Relaxed structures: Cmcm HfGe2(010) on Pm-3m SrTiO3(100)

1 cell of HfGe2(010) on 1 of SrTiO3(100), with [100] along [010]; the film is strained by +4.5% and +3.2% in the plane and −2.9% along its normal. The learned potential PET-MAD placed the film on the substrate, for up to three pairs of terminations. DFT then relaxed up to 6 Å on each side of the interface, with the rest of the substrate held and the rest of the film rigid, and the same atoms of each slab alone.

The interface (8 Ge, 4 Hf, 15 O, 5 Sr and 5 Ti atoms), relaxed in r2SCAN+rVV10:
37
Lattice="3.902 0 0 0 3.902 0 0 0 46.08" pbc="T T F"
O 1.989 0.034 7.042
O 0.046 1.979 7.049
Ti 1.89 1.905 7.136
Sr 3.867 3.886 8.877
O 1.97 1.957 8.977
O 1.979 0.001 10.928
Ti 1.908 1.948 10.945
O 0.022 1.952 10.927
Sr 0 0 12.866
O 1.951 1.951 12.866
O 1.951 0 14.817
O 0 1.951 14.817
Ti 1.951 1.951 14.817
Sr 0 0 16.768
O 1.951 1.951 16.768
O 1.951 0 18.72
O 0 1.951 18.72
Ti 1.951 1.951 18.72
Sr 0 3.901 20.598
O 1.952 1.951 20.711
Ti 1.952 1.951 22.587
O 1.952 0 22.682
O 0.001 1.951 22.687
Sr 0.001 0 24.324
O 1.953 1.951 24.827
Hf 1.954 1.951 26.829
Ge 0.003 3.901 27.325
Ge 0.005 1.95 29.222
Hf 1.956 3.901 29.794
Ge 1.953 1.95 31.921
Ge 0.005 3.9 31.934
Hf 0.005 1.95 34.059
Ge 1.955 3.901 34.685
Ge 1.953 1.948 36.616
Hf 0.002 3.899 36.842
Ge 0 1.957 39.064
Ge 1.946 3.9 39.135

The strained slab of Cmcm HfGe2(010) alone (8 Ge and 4 Hf atoms), relaxed in r2SCAN+rVV10:
12
Lattice="3.902 0 0 0 3.902 0 0 0 25.6" pbc="T T F"
Ge 0.008 0.024 6.616
Hf 1.959 1.972 6.823
Ge 0.007 1.948 8.83
Hf 1.958 3.901 9.55
Ge 1.955 1.95 11.661
Ge 0.007 3.9 11.674
Hf 0.007 1.95 13.799
Ge 1.957 3.901 14.424
Ge 1.955 1.948 16.356
Hf 0.004 3.899 16.581
Ge 0.003 1.957 18.803
Ge 1.948 3.9 18.875

The interface (8 Ge, 4 Hf, 15 O, 5 Sr and 5 Ti atoms), relaxed in r2SCAN+rVV10:
37
Lattice="3.902 0 0 0 3.902 0 0 0 44.8" pbc="T T F"
O 1.948 1.948 6.513
Sr 0.004 0.002 6.721
Ti 1.952 1.952 8.413
O 3.901 1.949 8.459
O 1.95 3.9 8.458
O 1.95 1.949 10.424
Sr 0.002 0.001 10.466
O 1.951 0 12.359
O 0 1.951 12.359
Ti 1.951 1.951 12.359
Sr 0 0 14.31
O 1.951 1.951 14.31
O 1.951 0 16.261
O 0 1.951 16.261
Ti 1.951 1.951 16.261
Sr 0 0 18.212
O 1.951 1.951 18.212
O 1.956 0 20.177
Ti 1.947 1.943 20.153
O 0.001 1.955 20.182
Sr 3.889 3.882 22.012
O 1.95 1.95 22.143
O 2.26 0.073 24.134
Ti 1.971 1.966 24.08
O 0.078 2.236 24.167
Hf 3.587 3.61 25.877
Ge 1.683 1.721 26.684
Ge 1.834 3.719 28.417
Hf 3.754 1.789 28.961
Ge 1.807 1.787 31.101
Ge 3.755 3.739 31.089
Hf 1.807 3.74 33.226
Ge 3.757 1.788 33.852
Ge 3.755 3.738 35.783
Hf 1.804 1.787 36.009
Ge 1.802 3.746 38.231
Ge 3.748 1.788 38.303
